Relaxed structures from a DFT study of the aqueous equilibrium [TeO(OH)5]⁻ + C6H8O7 ⇌ [Te(C6H5O7)(OH)4]⁻ + 2 H2O; ligand, in any protonation state: citrate

They can include metastable forms and fragments. Learned potentials proposed many of the starting structures.

A dissolved species with 12 outer waters (6 C, 33 H, 23 O and 1 Te atoms, charge -1, singlet), relaxed in B3LYP-D4 in a continuum of water:
63
pbc="F F F"
Te -0.183 0.829 -1.824
O 1.314 0.156 -0.638
C 2.616 0.078 -1.187
C 3.27 -1.222 -0.693
C 2.32 -2.395 -0.773
O 1.587 -2.598 -1.738
O 2.342 -3.169 0.288
C 3.462 1.326 -0.766
C 3.043 1.828 0.597
O 3.722 1.337 1.608
O 2.118 2.626 0.74
C 2.535 0.141 -2.731
O 3.492 -0.144 -3.435
O 1.409 0.599 -3.206
H 4.155 -1.44 -1.309
H 3.605 -1.096 0.343
H 4.527 1.063 -0.777
H 3.288 2.144 -1.475
O 0.383 2.667 -1.404
O -0.649 -1.056 -2.232
O -1.309 1.452 -3.16
O -1.303 0.82 -0.228
H 1.561 -3.828 0.296
H 3.351 1.676 2.499
H 0.995 2.685 -0.624
H 0.107 -1.656 -2.032
H -1.805 -0.046 -0.115
O -0.25 3.089 -5.035
H -0.625 2.502 -4.329
H -0.912 3.787 -5.15
O -3.957 1.212 -2.661
H -4.043 1.582 -1.759
H -2.992 1.332 -2.862
O -1.108 -2.599 1.843
H -0.348 -1.969 1.837
H -1.739 -2.229 1.18
O 0.962 -0.786 1.903
H 1.789 -1.28 2.004
H 1.023 -0.375 1.011
O 0.331 0.832 3.97
H 0.588 0.235 3.219
H 0.448 0.291 4.767
O -3.661 2.201 0.024
H -3.599 3.155 0.178
H -2.733 1.885 -0.077
O -2.839 -1.309 0.19
H -3.205 -1.48 -0.713
H -3.542 -0.863 0.721
O -3.418 -1.516 -2.473
H -3.721 -0.581 -2.568
H -2.443 -1.447 -2.551
O -2.3 -0.478 3.59
H -1.944 -1.256 3.116
H -1.522 0.1 3.715
O 0.199 -4.602 0.523
H -0.34 -3.943 1.039
H 0.286 -5.376 1.1
O -4.388 0.217 1.876
H -3.655 0.114 2.526
H -4.176 1.025 1.36
O 2.75 2.165 3.87
H 3.268 1.853 4.628
H 1.861 1.739 3.966

A dissolved species with 12 outer waters (6 C, 35 H, 24 O and 1 Te atoms, charge -1, singlet), relaxed in B3LYP-D4 in a continuum of water:
66
pbc="F F F"
Te 1.433 0.077 1.051
O -2.667 0.714 -3.626
C -1.398 0.809 -3.002
C -0.931 -0.626 -2.598
C 0.326 -0.626 -1.757
O 0.082 -0.454 -0.47
O 1.45 -0.738 -2.236
C -0.422 1.382 -4.044
C -0.71 2.787 -4.53
O -1.041 3.041 -5.682
O -0.547 3.774 -3.664
C -1.512 1.66 -1.705
O -2.539 1.508 -1.01
O -0.546 2.432 -1.423
H -1.747 -1.093 -2.035
H -0.743 -1.197 -3.517
H 0.595 1.377 -3.627
H -0.436 0.716 -4.915
O 2.642 0.613 2.464
O 1.564 -1.838 1.399
O -0.164 0.161 2.18
O 2.968 0.006 -0.18
O 1.128 1.947 0.609
H -3.335 0.58 -2.932
H -0.362 3.401 -2.752
H 2.272 1.421 2.956
H 2.508 -2.136 1.639
H -0.423 -0.74 2.521
H 2.627 -0.326 -1.053
H 0.459 2.076 -0.12
O 3.918 -2.71 2.143
H 4.562 -2.185 1.61
H 3.913 -2.276 3.027
O -2 -2.23 0.428
H -1.29 -1.599 0.2
H -2.828 -1.727 0.226
O 3.573 -1.138 4.399
H 2.841 -1.456 4.948
H 3.162 -0.503 3.769
O -0.769 -2.405 2.858
H 0.12 -2.566 2.481
H -1.367 -2.475 2.074
O 1.731 2.701 3.764
H 1.453 2.434 4.653
H 0.928 3.12 3.356
O -1.558 -4.101 -1.57
H -1.545 -4.971 -1.144
H -1.74 -3.466 -0.837
O -4.105 -0.671 -0.349
H -3.576 0.108 -0.64
H -4.668 -0.336 0.366
O -0.424 3.927 2.61
H -0.917 4.475 3.238
H -1.088 3.285 2.247
O -2.146 2 1.702
H -1.49 1.287 1.862
H -2.315 1.949 0.734
O -1.707 0.994 -7.48
H -1.403 1.301 -8.346
H -1.447 1.71 -6.858
O -1.412 -4.09 4.959
H -1.188 -3.478 4.219
H -1.675 -3.508 5.687
O 5.413 -1.076 0.498
H 4.58 -0.614 0.249
H 5.934 -0.414 0.976
